Relaxed surfaces of ZnCuGaS3 (C222)

Miller indices refer to the conventional cell with roughly a = 5.3 Å, b = 15.9 Å, c = 5.3 Å. A slab's termination, or an adsorbate's site, needn't be the most stable one. Unless it was free, the lattice is the bulk crystal's, which may come from another functional.

A (101) slab (12 Cu, 12 Ga, 36 S and 12 Zn atoms), relaxed in r2SCAN:
72
Lattice="7.5562 0 0 0 15.8862 0 0 0 23.6078" pbc="T T F"
S 1.85 1.289 6.773
S 1.88 11.907 6.768
S 5.665 6.581 6.935
S 1.873 6.536 6.965
S 5.643 1.377 7.054
S 5.69 11.983 7.093
Zn 0.039 0.276 7.542
Zn 3.681 0.307 7.514
Cu 3.79 5.571 7.558
Ga 7.528 5.581 7.571
Ga 0.101 10.995 7.62
Cu 3.717 11.011 7.557
Cu 1.908 2.406 8.757
Zn 1.939 7.878 8.848
Cu 1.839 12.969 8.786
Zn 5.615 7.885 8.852
Ga 5.641 2.607 8.967
S 0.046 3.819 8.971
S 3.727 3.861 8.996
S 0.009 9.214 9
S 3.774 9.288 8.979
Ga 5.603 13.228 8.992
S 0.012 14.431 9.039
S 3.676 14.457 8.995
S 1.868 1.304 10.82
Cu 0.021 5.212 10.793
S 1.892 6.539 10.801
S 5.677 6.511 10.795
S 1.901 11.865 10.843
S 5.672 1.297 10.878
Ga 3.771 5.217 10.863
Ga 3.795 10.554 10.902
Cu 7.551 10.576 10.856
S 5.67 11.892 10.889
Zn 3.763 15.824 10.913
Zn 7.554 15.804 10.933
Ga 1.889 2.611 12.705
S 0.014 3.949 12.719
Zn 1.921 7.881 12.695
Zn 5.685 7.861 12.675
S 0.012 9.24 12.73
Ga 1.912 13.16 12.744
Cu 5.689 2.633 12.752
S 3.782 3.922 12.765
S 3.816 9.247 12.788
Cu 5.663 13.155 12.815
S 0.007 14.454 12.812
S 3.791 14.482 12.807
S 1.91 1.345 14.629
S 5.674 1.271 14.608
Ga 0.081 5.285 14.616
S 2.008 6.513 14.613
S 5.671 6.488 14.569
Ga 0.042 10.55 14.641
S 1.957 11.804 14.611
S 5.638 11.762 14.636
Cu 3.844 5.026 14.822
Zn 0.069 15.828 14.756
Zn 3.745 15.821 14.76
Cu 3.775 10.35 14.851
Ga 5.583 3.052 15.988
Cu 1.894 13.515 16.049
Ga 5.712 13.524 16.036
Cu 1.966 3.068 16.05
Zn 5.644 8.219 16.066
Zn 2.002 8.25 16.094
S 7.549 4.039 16.515
S 0.041 9.321 16.553
S 3.811 14.479 16.642
S 0.019 14.524 16.673
S 3.803 3.964 16.84
S 3.833 9.232 16.835

A (021) slab (6 Cu, 6 Ga, 18 S and 6 Zn atoms), relaxed in r2SCAN with the first 14 atoms held:
36
Lattice="5.3196 0 0 -2.6598 9.586 0 0 0 27.0907" pbc="T T F"
S 1.33 5.544 11.127
Cu 0 7.365 11.517
S 1.327 9.197 11.881
Zn 2.66 1.502 12.24
S 3.987 3.393 12.598
Cu 2.66 5.225 12.963
S -1.33 7.047 13.352
Ga 2.66 8.885 13.728
S 1.333 1.129 14.127
Zn 0 3.004 14.463
S 1.333 4.879 14.799
Ga 0 6.709 15.198
S 1.33 8.548 15.574
Cu 2.66 0.783 15.963
S 1.606 6.285 7.256
Cu 0.1 4.92 7.808
S 4.044 0.363 7.944
Zn 0.358 7.996 8.185
Cu 2.912 1.93 8.933
S 3.917 3.958 8.946
Ga 2.643 5.879 9.246
S -1.353 7.708 9.69
Zn 5.203 0.017 9.877
S 1.273 1.843 10.382
Ga 0.011 3.704 10.778
S 4.016 2.611 16.329
Zn 2.644 4.445 16.72
S -1.385 6.416 17.021
Cu 2.52 8.209 17.547
S 1.266 0.448 17.748
Ga 0.029 2.392 18.235
Zn 0.306 6.1 18.488
S 1.41 4.145 18.665
Ga 3.069 0.199 19.066
S 1.332 7.821 19.479
S 4.043 1.925 19.988
